Relaxed structures from a DFT study of these cases:
- Pb (Fm-3m)
- pseudomorphic Pb on Mg(0001)

They can include metastable forms and reference structures, such as a clean host or a free molecule. Learned potentials proposed many of the starting structures, and made any amorphous part.

Whole layers (Mg8Pb), relaxed in r2SCAN+rVV10 with the first 2 atoms held:
9
Lattice="3.1768 0 0 1.5884 2.7512 0 0 0 40" pbc="T T F"
Mg 0 0 2
Mg 3.177 1.834 4.57
Mg 0 0 7.142
Mg 3.177 1.834 9.711
Mg 0 0 12.283
Mg 3.177 1.834 14.854
Mg 0 0 17.421
Mg 3.177 1.834 19.98
Pb 0 0 22.622

Whole layers (Mg8Pb), relaxed in r2SCAN+rVV10 with the first 2 atoms held:
9
Lattice="3.1768 0 0 1.5884 2.7512 0 0 0 40" pbc="T T F"
Mg 0 0 2
Mg 3.177 1.834 4.57
Mg 1.588 2.75 7.142
Mg 3.177 1.832 9.71
Mg 1.588 2.749 12.282
Mg 3.177 1.831 14.849
Mg 1.588 2.747 17.407
Mg 3.177 1.829 19.981
Pb 1.588 0.911 22.642

Whole layers (Mg8Pb), relaxed in PBEsol with the first 2 atoms held:
9
Lattice="3.1762 0 0 1.5881 2.7507 0 0 0 39.9924" pbc="T T F"
Mg 0 0 2
Mg 3.176 1.834 4.569
Mg 0 0 7.146
Mg 3.176 1.834 9.72
Mg 0 0 12.297
Mg 3.176 1.834 14.871
Mg 0 0 17.442
Mg 3.176 1.834 20.005
Pb 0 0 22.654

Whole layers (Mg8Pb), relaxed in rev-vdW-DF2 with the first 2 atoms held:
9
Lattice="3.1893 0 0 1.5946 2.762 0 0 0 40.1572" pbc="T T F"
Mg 0 0 2.008
Mg 3.189 1.841 4.588
Mg 0 0 7.179
Mg 3.189 1.841 9.765
Mg 0 0 12.356
Mg 3.189 1.841 14.942
Mg 0 0 17.523
Mg 3.189 1.841 20.097
Pb 0 0 22.792

Whole layers (Mg8Pb), relaxed in RPBE with the first 2 atoms held:
9
Lattice="3.2301 0 0 1.6151 2.7973 0 0 0 40.6712" pbc="T T F"
Mg 0 0 2.034
Mg 3.23 1.865 4.647
Mg 0 0 7.269
Mg 3.23 1.865 9.887
Mg 0 0 12.509
Mg 3.23 1.865 15.127
Mg 0 0 17.74
Mg 3.23 1.865 20.345
Pb 0 0 23.075

Whole layers (Mg8Pb2), relaxed in r2SCAN+rVV10 with the first 2 atoms held:
10
Lattice="3.1768 0 0 1.5884 2.7512 0 0 0 40" pbc="T T F"
Mg 0 0 2
Mg 3.177 1.834 4.57
Mg 0 0 7.13
Mg 3.177 1.834 9.686
Mg 0 0 12.242
Mg 3.177 1.834 14.803
Mg 0 0 17.364
Mg 3.177 1.834 19.935
Pb 0 0 22.653
Pb 3.177 1.834 25.838

Whole layers (Mg8Pb2), relaxed in r2SCAN+rVV10 with the first 2 atoms held:
10
Lattice="3.1768 0 0 1.5884 2.7512 0 0 0 40" pbc="T T F"
Mg 0 0 2
Mg 3.177 1.834 4.57
Mg 1.589 2.75 7.132
Mg 3.179 1.832 9.689
Mg 1.591 2.748 12.248
Mg 3.181 1.829 14.81
Mg 1.593 2.744 17.373
Mg 3.182 1.824 19.953
Pb 1.595 2.736 22.604
Pb 1.602 2.734 25.858

Whole layers (Mg8Pb2), relaxed in PBEsol with the first 2 atoms held:
10
Lattice="3.1762 0 0 1.5881 2.7507 0 0 0 39.9924" pbc="T T F"
Mg 0 0 2
Mg 3.176 1.834 4.569
Mg 1.588 2.75 7.136
Mg 3.176 1.833 9.699
Mg 1.588 2.75 12.265
Mg 3.177 1.832 14.83
Mg 1.59 2.749 17.399
Mg 3.178 1.831 19.985
Pb 1.591 2.746 22.644
Pb 1.597 2.734 25.882

Whole layers (Mg8Pb2), relaxed in rev-vdW-DF2 with the first 2 atoms held:
10
Lattice="3.1893 0 0 1.5946 2.762 0 0 0 40.1572" pbc="T T F"
Mg 0 0 2.008
Mg 3.189 1.841 4.588
Mg 1.596 2.76 7.167
Mg 3.191 1.838 9.74
Mg 1.598 2.757 12.318
Mg 3.194 1.835 14.894
Mg 1.601 2.755 17.474
Mg 3.197 1.833 20.069
Pb 1.606 2.754 22.769
Pb 1.628 2.756 26.07

Whole layers (Mg8Pb2), relaxed in RPBE with the first 2 atoms held:
10
Lattice="3.2301 0 0 1.6151 2.7973 0 0 0 40.6712" pbc="T T F"
Mg 0 0 2.034
Mg 3.23 1.865 4.647
Mg 3.23 0.001 7.259
Mg 3.229 1.866 9.866
Mg 3.229 0.002 12.476
Mg 3.229 1.867 15.084
Mg 3.229 0.003 17.696
Mg 3.228 1.868 20.323
Pb 3.228 0.004 23.065
Pb 1.631 2.783 26.479

Whole layers (Mg8Pb2), relaxed in RPBE with the first 2 atoms held:
10
Lattice="3.2301 0 0 1.6151 2.7973 0 0 0 40.6712" pbc="T T F"
Mg 0 0 2.034
Mg 3.23 1.865 4.647
Mg 0.002 0.002 7.258
Mg 3.233 1.868 9.865
Mg 0.005 0.006 12.474
Mg 3.237 1.873 15.084
Mg 0.01 0.011 17.695
Mg 3.242 1.878 20.323
Pb 0.017 0.019 23.138
Pb 1.65 0.969 26.4

Whole layers (Mg8Pb2), relaxed in r2SCAN+rVV10 with the first 2 atoms held:
10
Lattice="3.1768 0 0 1.5884 2.7512 0 0 0 40" pbc="T T F"
Mg 0 0 2
Mg 3.177 1.834 4.57
Mg 0 0 7.131
Mg 3.178 1.835 9.689
Mg 0.002 0.002 12.247
Mg 3.179 1.836 14.811
Mg 0.004 0.003 17.375
Mg 3.181 1.838 19.957
Pb 0.006 0.006 22.671
Pb 1.623 0.961 25.842

Whole layers (Mg8Pb3), relaxed in r2SCAN+rVV10 with the first 2 atoms held:
11
Lattice="3.1768 0 0 1.5884 2.7512 0 0 0 40" pbc="T T F"
Mg 0 0 2
Mg 3.177 1.834 4.57
Mg 3.177 0.003 7.14
Mg 3.177 1.839 9.707
Mg 3.177 0.01 12.276
Mg 3.177 1.846 14.847
Mg 3.177 0.017 17.415
Mg 3.177 1.843 19.988
Pb 1.588 2.727 22.662
Pb 1.588 2.655 25.991
Pb 3.177 2.641 29.017

Whole layers (Mg8Pb3), relaxed in PBEsol with the first 2 atoms held:
11
Lattice="3.1762 0 0 1.5881 2.7507 0 0 0 39.9924" pbc="T T F"
Mg 0 0 2
Mg 3.176 1.834 4.569
Mg 3.176 0.002 7.141
Mg 3.176 1.837 9.71
Mg 3.176 0.005 12.281
Mg 3.176 1.841 14.851
Mg 3.176 0.009 17.426
Mg 3.176 1.846 20.008
Pb 3.176 0.016 22.695
Pb 3.176 0.006 25.935
Pb 3.176 0.046 29.127

Whole layers (Mg8Pb3), relaxed in PBEsol with the first 2 atoms held:
11
Lattice="3.1762 0 0 1.5881 2.7507 0 0 0 39.9924" pbc="T T F"
Mg 0 0 2
Mg 3.176 1.834 4.569
Mg 1.589 2.748 7.142
Mg 3.177 1.828 9.71
Mg 1.591 2.739 12.284
Mg 3.175 1.815 14.856
Mg 1.581 2.72 17.427
Mg 3.154 1.795 20.003
Pb 4.698 2.706 22.699
Pb 4.217 2.235 25.968
Pb 3.465 0.679 28.974

Whole layers (Mg8Pb3), relaxed in rev-vdW-DF2 with the first 2 atoms held:
11
Lattice="3.1893 0 0 1.5946 2.762 0 0 0 40.1572" pbc="T T F"
Mg 0 0 2.008
Mg 3.189 1.841 4.588
Mg 3.189 0.002 7.173
Mg 3.189 1.845 9.753
Mg 3.189 0.006 12.335
Mg 3.189 1.849 14.916
Mg 3.189 0.009 17.503
Mg 3.189 1.852 20.099
Pb 3.189 0.013 22.826
Pb 3.188 0.019 26.11
Pb 3.191 0.01 29.35

Whole layers (Mg8Pb3), relaxed in rev-vdW-DF2 with the first 2 atoms held:
11
Lattice="3.1893 0 0 1.5946 2.762 0 0 0 40.1572" pbc="T T F"
Mg 0 0 2.008
Mg 3.189 1.841 4.588
Mg 1.596 2.761 7.174
Mg 3.191 1.84 9.755
Mg 1.6 2.758 12.342
Mg 3.194 1.836 14.926
Mg 1.6 2.752 17.513
Mg 3.188 1.832 20.105
Pb 3.152 0.005 22.837
Pb 4.559 2.606 26.187
Pb 3.709 1.163 29.256

Whole layers (Mg8Pb3), relaxed in RPBE with the first 2 atoms held:
11
Lattice="3.2301 0 0 1.6151 2.7973 0 0 0 40.6712" pbc="T T F"
Mg 0 0 2.034
Mg 3.23 1.865 4.647
Mg 1.615 2.796 7.264
Mg 3.23 1.862 9.877
Mg 1.614 2.791 12.494
Mg 3.229 1.855 15.11
Mg 1.613 2.784 17.724
Mg 3.228 1.85 20.347
Pb 1.614 2.792 23.122
Pb 1.61 2.296 26.584
Pb 3.178 1.112 29.689

Whole layers (Mg8Pb3), relaxed in r2SCAN+rVV10 with the first 2 atoms held:
11
Lattice="3.1768 0 0 1.5884 2.7512 0 0 0 40" pbc="T T F"
Mg 0 0 2
Mg 3.177 1.834 4.57
Mg 0 0 7.138
Mg 3.176 1.834 9.703
Mg 3.176 0 12.269
Mg 3.176 1.834 14.836
Mg 3.176 0.001 17.405
Mg 3.176 1.835 19.978
Pb 3.176 0.002 22.65
Pb 3.173 0.001 25.9
Pb 3.173 0.001 29.09

Whole layers (Mg8Pb), relaxed in r2SCAN+rVV10 with the first 2 atoms held:
9
Lattice="3.1768 0 0 1.5884 2.7512 0 0 0 40" pbc="T T F"
Mg 0 0 2
Mg 3.177 1.834 4.57
Mg 0 0 7.142
Mg 3.177 1.834 9.715
Mg 0 0 12.289
Mg 3.177 1.834 14.862
Mg 0 0 17.418
Pb 3.177 1.834 20.142
Mg 0 0 22.937

Whole layers (Mg8Pb), relaxed in r2SCAN+rVV10 with the first 2 atoms held:
9
Lattice="3.1768 0 0 1.5884 2.7512 0 0 0 40" pbc="T T F"
Mg 0 0 2
Mg 3.177 1.834 4.57
Mg 0 0 7.143
Mg 3.177 1.834 9.716
Mg 1.588 2.751 12.292
Mg 3.177 1.834 14.864
Mg 1.588 2.751 17.425
Pb 3.177 1.834 20.138
Mg 1.588 0.917 22.919

Whole layers (Mg8Pb), relaxed in PBEsol with the first 2 atoms held:
9
Lattice="3.1762 0 0 1.5881 2.7507 0 0 0 39.9924" pbc="T T F"
Mg 0 0 2
Mg 3.176 1.834 4.569
Mg 0 0 7.147
Mg 3.176 1.834 9.724
Mg 0 0 12.305
Mg 3.176 1.834 14.88
Mg 0 0 17.448
Pb 3.176 1.834 20.171
Mg 1.588 0.917 22.949

Whole layers (Mg8Pb), relaxed in rev-vdW-DF2 with the first 2 atoms held:
9
Lattice="3.1893 0 0 1.5946 2.762 0 0 0 40.1572" pbc="T T F"
Mg 0 0 2.008
Mg 3.189 1.841 4.588
Mg 0 0 7.179
Mg 3.189 1.841 9.771
Mg 0 0 12.365
Mg 3.189 1.841 14.956
Mg 0 0 17.54
Pb 3.189 1.841 20.313
Mg 1.595 0.921 23.155

Whole layers (Mg8Pb), relaxed in RPBE with the first 2 atoms held:
9
Lattice="3.2301 0 0 1.6151 2.7973 0 0 0 40.6712" pbc="T T F"
Mg 0 0 2.034
Mg 3.23 1.865 4.647
Mg 3.23 0.001 7.27
Mg 3.23 1.866 9.894
Mg 3.23 0.002 12.52
Mg 3.23 1.868 15.143
Mg 3.23 0.004 17.76
Pb 3.23 1.87 20.584
Mg 1.615 0.937 23.469
